Relaxed structures from a DFT study of Zn on Ga's site at the Ga core of the 90° Shockley partial in GaAs (F-43m)

They can include metastable forms and reference structures, such as a clean host or a free molecule. Learned potentials proposed many of the starting structures, and made any amorphous part.

The defect in the dipole's cell (As288Ga287Zn, charge -1), relaxed in r2SCAN:
576
Lattice="19.6274 -19.6999 0.0151 21.968 19.6999 -0.0305 0 0 16.0337" pbc="T T T"
As 20.434 -16.828 0.01
Ga 22.726 -15.997 0.01
As 15.683 -13.531 0.01
As 22.624 -13.538 0.006
Ga 18.006 -12.71 0.011
As 10.982 -10.25 0.021
As 17.971 -10.25 0.008
Ga 20.291 -9.433 0.006
As 20.325 -6.974 0.006
As 27.2 -6.989 -0.001
Ga 22.641 -6.15 0.003
Ga 29.504 -6.201 0.018
Ga 15.702 -6.138 0
As 8.507 -3.663 0.032
As 15.829 -3.683 -0.002
As 22.764 -3.689 0.001
As 29.561 -3.742 0.012
Ga 3.812 -2.881 0.042
Ga 18.186 -2.869 0.001
Ga 25.083 -2.86 -0.007
As 18.531 -0.424 0.001
Ga 1.118 0.41 0.023
As 35.447 2.827 0.003
As 21.139 2.872 -0.004
As 14.354 2.994 -0.009
Ga 16.634 3.746 0
Ga 23.469 3.711 -0.007
Ga 37.761 3.711 -0.012
As 30.603 6.11 0.031
As 16.707 6.182 0.005
As 23.581 6.165 -0.003
Ga 18.999 6.989 -0.002
Ga 25.911 6.983 0.001
Ga 32.941 6.964 0
As 12.131 9.408 -0.013
As 19.02 9.436 0.002
As 25.949 9.441 -0.001
Ga 14.427 10.202 0.025
Ga 21.317 10.265 -0.006
Ga 28.274 10.278 0.011
As 21.279 12.719 -0.011
As 28.252 12.736 0
Ga 16.686 13.463 -0.01
Ga 23.583 13.546 -0.01
As 23.467 16 -0.027
Ga 18.849 16.797 -0.021
As 3.452 -0.42 0.089
Ga 7.889 0.387 0.093
Ga 30.587 3.625 0.085
As 14.402 12.642 0.067
Ga 31.871 -3.015 0.214
Ga 13.876 0.61 0.271
As 32.428 -0.626 0.723
Ga 11.629 0.59 1.305
As 34.722 -0.615 1.742
Ga 12.172 -6.045 1.942
As 12.232 -3.566 1.856
As 28.789 -0.472 1.948
Ga 24.325 0.43 1.932
As 10.964 2.922 1.896
Ga 8.701 7.009 1.945
As 16.985 -16.817 2.011
Ga 19.292 -15.988 2.016
As 19.173 -13.534 2.012
As 26.044 -13.504 1.988
Ga 14.475 -12.741 2.016
Ga 21.479 -12.716 2.009
As 14.468 -10.26 2.009
As 21.441 -10.259 2.007
As 28.305 -10.257 1.988
Ga 30.613 -9.51 2.001
Ga 9.819 -9.373 2.028
Ga 16.803 -9.431 2.014
Ga 23.742 -9.432 2.007
As 30.604 -7.081 2.007
As 16.841 -6.964 2.019
As 23.769 -6.979 2.005
As 9.825 -6.889 2.013
Ga 19.177 -6.151 2.012
Ga 26.073 -6.173 2.001
As 5.043 -3.655 2.022
As 19.306 -3.69 2.017
As 26.166 -3.715 1.998
Ga 35.105 -3.035 2.007
Ga 21.641 -2.856 2.001
Ga 28.469 -2.93 2.012
Ga 14.668 -2.815 1.981
As 21.971 -0.407 1.984
Ga 17.492 0.407 2.031
Ga 39.278 0.429 1.971
As 4.234 2.878 1.999
As 17.712 2.865 2.004
As 24.636 2.877 1.987
Ga 34.158 3.577 2.008
Ga 20.013 3.697 2.003
Ga 27.008 3.676 1.997
Ga 6.491 3.752 1.96
Ga 13.204 3.811 1.969
As 27.089 6.144 2
As 34.103 6.076 1.994
As 13.266 6.233 2.001
As 20.124 6.152 2.003
Ga 15.569 6.98 2.01
Ga 22.431 6.987 2.002
Ga 29.437 6.955 2.04
As 15.578 9.417 2.025
As 22.468 9.442 2
As 29.465 9.44 2.013
Ga 17.867 10.238 2.007
Ga 24.782 10.274 2
As 17.83 12.686 2.006
As 24.759 12.727 1.994
Ga 20.115 13.523 1.995
Ga 27.067 13.605 1.998
As 20.003 15.976 1.983
Ga 22.286 16.812 1.98
As 21.96 19.271 1.985
Ga 32.889 -6.303 2.114
Zn 7.357 -2.799 2.059
As 15.204 -0.404 2.061
Ga 4.676 0.432 2.069
As 31.709 2.775 2.137
As 32.853 -3.871 2.238
As 7.011 -0.364 2.212
Ga 31.034 0.4 2.452
As 11.748 -0.378 3.634
Ga 11.16 -2.774 3.927
As 38.077 -0.43 3.913
Ga 27.645 0.41 3.903
Ga 35.696 0.415 3.88
Ga 9.856 3.802 3.925
As 9.846 6.235 3.941
As 20.442 -16.826 4.018
Ga 22.735 -15.994 4.021
As 15.679 -13.543 4.014
As 22.619 -13.542 4.016
Ga 18.004 -12.719 4.014
Ga 24.91 -12.722 4.007
As 10.983 -10.259 4.024
As 17.974 -10.259 4.013
As 24.865 -10.274 4.008
Ga 27.16 -9.478 3.998
Ga 13.306 -9.383 4.005
Ga 20.292 -9.44 4.011
As 20.329 -6.982 4.01
As 27.157 -7.043 4.005
As 13.324 -6.897 3.982
Ga 29.466 -6.334 4.011
Ga 22.64 -6.152 4.007
Ga 15.679 -6.108 4.021
Ga 8.688 -5.965 4.034
As 29.46 -3.917 4
As 36.235 -3.768 4.031
As 22.76 -3.696 4.002
As 15.778 -3.642 4.03
As 8.71 -3.485 4.009
Ga 3.791 -2.892 3.986
Ga 25.073 -2.873 3.998
Ga 18.157 -2.849 4.017
As 3.446 -0.427 4.008
As 25.346 -0.419 3.973
Ga 1.137 0.416 3.994
Ga 14.039 0.386 4.047
Ga 20.868 0.422 4.022
As 28.149 2.833 4.024
As 14.28 2.863 3.957
As 21.153 2.873 4.003
As 35.418 2.858 3.996
As 7.572 3.014 3.995
Ga 16.573 3.678 4.002
Ga 23.484 3.707 3.995
Ga 37.758 3.699 3.978
As 16.677 6.135 4.012
As 23.596 6.168 4
Ga 12.134 7.016 4.003
Ga 18.975 6.959 4.006
Ga 25.926 6.996 4.001
Ga 32.943 6.951 4.007
As 12.128 9.444 4.009
As 19.008 9.412 4.007
As 25.973 9.464 3.999
Ga 14.436 10.193 4.037
Ga 21.306 10.251 4.004
Ga 28.305 10.323 4.007
As 21.27 12.705 4
As 28.315 12.802 3.989
Ga 16.687 13.481 4.019
Ga 23.573 13.535 3.992
As 23.452 15.988 3.99
Ga 18.851 16.817 3.98
As 18.521 -0.406 4.075
Ga 30.57 3.618 4.132
As 30.597 6.103 4.072
As 14.421 12.623 4.078
Ga 31.669 -3.043 4.242
Ga 8.044 0.615 4.25
As 31.155 -0.637 4.769
Ga 10.28 0.594 5.306
As 28.851 -0.62 5.762
As 34.777 -0.48 5.927
Ga 39.255 0.417 5.928
As 10.936 2.915 5.904
As 16.962 -16.826 6.016
Ga 19.277 -15.999 6.019
As 19.163 -13.543 6.022
As 26.041 -13.5 6.028
Ga 14.512 -12.701 6.018
Ga 21.472 -12.723 6.021
As 21.432 -10.266 6.019
As 28.307 -10.261 6.002
As 14.488 -10.234 6.005
Ga 30.608 -9.486 6.03
Ga 9.823 -9.39 6.032
Ga 16.819 -9.423 6.015
Ga 23.733 -9.443 6.01
As 30.602 -7.054 6.038
As 16.857 -6.964 6.009
As 23.755 -6.992 6.013
As 9.833 -6.907 6.027
Ga 19.188 -6.151 6.013
Ga 26.059 -6.202 6.011
Ga 12.176 -6.051 6.01
As 26.126 -3.755 6.011
As 5.013 -3.69 5.999
As 19.318 -3.695 6.008
As 12.241 -3.566 6.007
Ga 28.424 -3.025 5.985
Ga 21.651 -2.862 6.009
Ga 35.078 -2.944 6.018
Ga 7.341 -2.822 5.985
As 21.987 -0.415 6.017
Ga 4.476 0.4 6.046
Ga 24.304 0.442 5.997
As 4.235 2.87 6.011
As 17.693 2.863 6.011
As 24.619 2.886 6.008
Ga 13.223 3.706 5.969
Ga 20.009 3.688 6.004
Ga 26.975 3.704 6.001
Ga 34.237 3.692 6.038
Ga 6.496 3.759 6.022
As 20.121 6.147 6.009
As 13.253 6.158 5.99
As 27.078 6.164 6.013
As 34.157 6.154 6.01
Ga 8.707 6.999 5.963
Ga 15.55 6.955 6.017
Ga 22.432 6.979 6.003
Ga 29.422 6.981 6.047
As 15.572 9.398 6.038
As 22.47 9.437 6.005
As 29.459 9.456 6.019
Ga 17.865 10.219 6.011
Ga 24.786 10.264 6.002
As 17.837 12.665 6.01
As 24.756 12.721 5.996
Ga 20.116 13.528 6.001
Ga 27.076 13.558 5.986
As 20.003 15.986 5.991
Ga 22.287 16.823 5.988
As 21.976 19.284 5.964
Ga 32.897 -6.292 6.092
Ga 14.641 -2.786 6.061
As 6.758 -0.407 6.083
Ga 17.319 0.417 6.071
As 32.865 -3.857 6.172
As 14.929 -0.334 6.197
As 31.909 2.826 6.151
Ga 32.551 0.445 6.459
As 10.196 -0.389 7.627
Ga 10.815 -2.778 7.907
As 25.506 -0.418 7.938
Ga 27.898 0.422 7.897
Ga 35.932 0.39 7.883
Ga 9.87 3.764 7.922
As 20.434 -16.828 8.027
Ga 22.728 -16.002 8.025
As 15.683 -13.532 8.026
As 22.624 -13.542 8.024
Ga 18.006 -12.711 8.028
Ga 24.905 -12.678 8.019
As 10.985 -10.254 8.038
As 17.972 -10.25 8.025
As 24.877 -10.234 8.018
Ga 13.318 -9.415 8.015
Ga 20.292 -9.433 8.023
Ga 27.181 -9.439 8.006
As 20.326 -6.974 8.023
As 27.2 -6.989 8.016
As 13.36 -6.944 7.991
Ga 29.503 -6.201 8.035
Ga 8.603 -6.113 8.03
Ga 15.707 -6.14 8.018
Ga 22.642 -6.15 8.019
As 36.226 -3.795 8.005
As 8.504 -3.659 8.033
As 15.838 -3.684 8.014
As 22.765 -3.689 8.017
As 29.56 -3.743 8.029
Ga 3.824 -2.869 8.018
Ga 18.193 -2.868 8.019
Ga 25.083 -2.86 8.01
As 18.533 -0.423 8.017
As 38.226 -0.437 7.966
Ga 1.111 0.41 8.037
Ga 20.851 0.424 8.001
As 35.448 2.826 8.02
As 7.626 2.875 7.999
As 21.14 2.873 8.012
As 28.185 2.86 7.982
As 14.355 2.997 8.006
Ga 16.636 3.748 8.016
Ga 23.47 3.712 8.01
Ga 37.761 3.71 8.004
As 30.603 6.109 8.046
As 9.838 6.201 7.961
As 16.708 6.184 8.022
As 23.582 6.166 8.014
Ga 12.134 6.974 7.992
Ga 19.001 6.991 8.014
Ga 25.912 6.983 8.018
Ga 32.942 6.96 8.017
As 12.131 9.407 8.003
As 19.022 9.438 8.019
As 25.949 9.442 8.014
Ga 14.426 10.202 8.042
Ga 21.32 10.266 8.01
Ga 28.276 10.269 8.025
As 21.282 12.721 8.006
As 28.25 12.731 8.006
Ga 16.686 13.462 8.007
Ga 23.588 13.546 8.001
As 23.479 16.001 7.991
Ga 18.848 16.797 7.997
As 3.452 -0.418 8.091
Ga 7.903 0.388 8.068
Ga 30.587 3.625 8.101
As 14.402 12.642 8.085
Ga 31.869 -3.015 8.231
Ga 13.883 0.612 8.285
As 32.427 -0.626 8.739
Ga 11.636 0.6 9.317
As 34.721 -0.615 9.759
As 12.244 -3.568 9.867
Ga 24.325 0.43 9.949
As 10.966 2.926 9.91
As 16.985 -16.818 10.028
Ga 19.293 -15.988 10.033
As 19.173 -13.535 10.029
As 26.044 -13.509 10.006
Ga 14.476 -12.744 10.032
Ga 21.48 -12.717 10.027
As 14.471 -10.264 10.026
As 21.441 -10.261 10.024
As 28.304 -10.261 10.005
Ga 30.612 -9.512 10.018
Ga 9.822 -9.386 10.045
Ga 16.805 -9.433 10.031
Ga 23.741 -9.431 10.024
As 30.603 -7.083 10.024
As 16.845 -6.965 10.036
As 23.769 -6.978 10.022
As 9.833 -6.898 10.031
Ga 19.18 -6.151 10.029
Ga 26.073 -6.173 10.018
Ga 12.182 -6.049 9.959
As 5.028 -3.668 10.042
As 19.31 -3.69 10.034
As 26.165 -3.715 10.015
Ga 35.103 -3.035 10.024
Ga 21.644 -2.855 10.018
Ga 28.468 -2.93 10.029
Ga 14.684 -2.812 9.996
As 28.789 -0.472 9.965
As 21.972 -0.407 10.001
Ga 17.497 0.409 10.048
Ga 39.276 0.429 9.988
As 4.238 2.867 10.016
As 17.714 2.868 10.021
As 24.636 2.877 10.004
Ga 34.159 3.574 10.025
Ga 6.493 3.747 9.978
Ga 20.015 3.699 10.02
Ga 27.008 3.676 10.014
Ga 13.208 3.814 9.985
As 27.089 6.144 10.016
As 34.105 6.072 10.011
As 13.267 6.234 10.018
As 20.126 6.155 10.019
Ga 8.702 7.006 9.962
Ga 15.57 6.981 10.026
Ga 22.434 6.99 10.019
As 15.579 9.418 10.042
As 22.472 9.448 10.017
As 29.465 9.436 10.03
Ga 17.868 10.239 10.024
Ga 24.789 10.276 10.017
As 17.831 12.687 10.023
As 24.764 12.736 10.011
Ga 20.117 13.523 10.012
Ga 27.087 13.573 10.016
As 20.007 15.977 9.999
Ga 22.292 16.813 9.996
As 21.961 19.271 10.002
Ga 32.888 -6.304 10.131
Ga 7.354 -2.797 10.078
As 15.208 -0.401 10.077
Ga 4.651 0.415 10.082
Ga 29.438 6.951 10.057
As 7.034 -0.342 10.22
As 31.709 2.774 10.154
As 32.851 -3.872 10.254
Ga 31.033 0.4 10.469
As 11.748 -0.364 11.651
Ga 11.191 -2.757 11.929
As 38.077 -0.431 11.93
Ga 27.645 0.41 11.92
Ga 35.696 0.415 11.897
Ga 9.855 3.792 11.941
As 20.443 -16.827 12.035
Ga 22.737 -16.001 12.041
As 15.679 -13.544 12.032
As 22.62 -13.547 12.032
Ga 18.004 -12.719 12.031
Ga 24.91 -12.723 12.024
As 10.986 -10.266 12.04
As 17.974 -10.26 12.03
As 24.864 -10.275 12.024
Ga 27.159 -9.48 12.015
Ga 13.309 -9.387 12.021
Ga 20.293 -9.44 12.028
As 20.329 -6.982 12.027
As 27.157 -7.045 12.022
As 13.329 -6.9 11.998
Ga 29.465 -6.334 12.028
Ga 22.641 -6.151 12.024
Ga 15.684 -6.109 12.037
Ga 8.681 -5.999 12.043
As 29.459 -3.918 12.017
As 36.234 -3.769 12.047
As 22.761 -3.695 12.02
As 15.784 -3.643 12.046
As 8.702 -3.494 12.043
Ga 3.796 -2.883 12.043
Ga 25.074 -2.872 12.015
Ga 18.162 -2.849 12.034
As 3.447 -0.426 12.037
As 25.346 -0.419 11.99
Ga 1.132 0.416 12.013
Ga 20.87 0.422 12.039
As 28.148 2.832 12.041
As 14.281 2.865 11.974
As 21.153 2.874 12.02
As 35.418 2.857 12.013
As 7.571 2.993 12.009
Ga 16.574 3.68 12.019
Ga 23.484 3.707 12.012
Ga 37.758 3.698 11.995
As 16.678 6.136 12.028
As 9.843 6.227 11.959
As 23.595 6.168 12.017
Ga 32.944 6.945 12.023
Ga 12.133 7.012 12.02
Ga 18.977 6.96 12.022
Ga 25.926 6.994 12.018
As 12.126 9.441 12.026
As 19.01 9.413 12.023
As 25.972 9.462 12.018
Ga 21.307 10.252 12.022
Ga 28.305 10.309 12.027
As 21.272 12.707 12.016
As 28.31 12.79 12.018
Ga 16.686 13.48 12.035
Ga 23.576 13.534 12.014
As 23.46 15.987 12.004
Ga 18.85 16.816 11.995
As 18.523 -0.405 12.092
Ga 14.046 0.389 12.064
Ga 30.57 3.616 12.149
As 30.598 6.101 12.09
Ga 14.435 10.191 12.054
As 14.42 12.621 12.094
Ga 31.668 -3.043 12.258
Ga 8.063 0.6 12.316
As 31.155 -0.638 12.786
Ga 10.302 0.589 13.357
As 28.851 -0.62 13.779
As 34.777 -0.48 13.944
Ga 39.255 0.417 13.945
As 10.936 2.917 13.924
As 16.962 -16.826 14.033
Ga 19.277 -16 14.038
As 19.163 -13.543 14.039
As 26.041 -13.503 14.042
Ga 14.512 -12.701 14.036
Ga 21.472 -12.723 14.037
As 21.432 -10.267 14.035
As 28.307 -10.262 14.019
As 14.488 -10.234 14.023
Ga 30.607 -9.486 14.047
Ga 9.823 -9.393 14.042
Ga 16.819 -9.423 14.032
Ga 23.733 -9.443 14.027
As 16.857 -6.964 14.027
As 23.755 -6.992 14.03
As 9.835 -6.912 14.039
Ga 19.188 -6.151 14.03
Ga 26.059 -6.202 14.028
Ga 12.177 -6.052 14.021
As 26.127 -3.755 14.028
As 5.007 -3.693 14.042
As 19.317 -3.695 14.026
As 12.237 -3.566 14.019
Ga 28.425 -3.024 14.002
Ga 21.651 -2.862 14.027
Ga 35.078 -2.944 14.034
As 21.986 -0.415 14.035
Ga 24.303 0.441 14.014
As 4.236 2.869 14.033
As 17.692 2.863 14.028
As 24.619 2.886 14.025
Ga 13.225 3.707 13.988
Ga 20.008 3.687 14.021
Ga 26.975 3.704 14.018
Ga 6.498 3.754 14.039
As 20.12 6.147 14.026
As 13.253 6.158 14.007
As 27.078 6.163 14.03
As 34.157 6.153 14.028
Ga 8.707 6.997 13.981
Ga 15.55 6.955 14.034
Ga 22.431 6.978 14.021
As 22.469 9.436 14.023
As 29.459 9.454 14.04
Ga 17.865 10.219 14.028
Ga 24.785 10.263 14.023
As 17.837 12.665 14.026
As 24.754 12.72 14.017
Ga 20.115 13.528 14.018
Ga 27.074 13.556 14.021
As 20.002 15.986 14.003
Ga 22.286 16.823 14.006
As 21.977 19.284 13.983
As 30.602 -7.055 14.055
Ga 32.897 -6.292 14.108
Ga 7.334 -2.831 14.053
Ga 14.64 -2.785 14.071
As 6.756 -0.413 14.124
Ga 4.476 0.398 14.081
Ga 17.319 0.417 14.088
Ga 34.237 3.692 14.055
Ga 29.422 6.98 14.065
As 15.571 9.398 14.055
As 32.866 -3.857 14.188
As 14.928 -0.334 14.214
As 31.909 2.826 14.168
Ga 32.551 0.445 14.476
As 10.182 -0.402 15.659
Ga 10.794 -2.8 15.917
Ga 27.897 0.422 15.915
Ga 35.932 0.391 15.9
Ga 9.866 3.765 15.944
Ga 24.906 -12.678 16.034
As 24.878 -10.234 16.033
Ga 13.316 -9.412 16.031
Ga 27.182 -9.438 16.022
As 13.355 -6.941 16.007
Ga 8.606 -6.092 16.033
As 36.226 -3.795 16.021
As 25.506 -0.418 15.955
As 38.227 -0.437 15.982
Ga 20.85 0.423 16.017
As 7.626 2.877 16.015
As 28.185 2.861 15.999
As 9.839 6.202 15.98
Ga 12.135 6.975 16.009
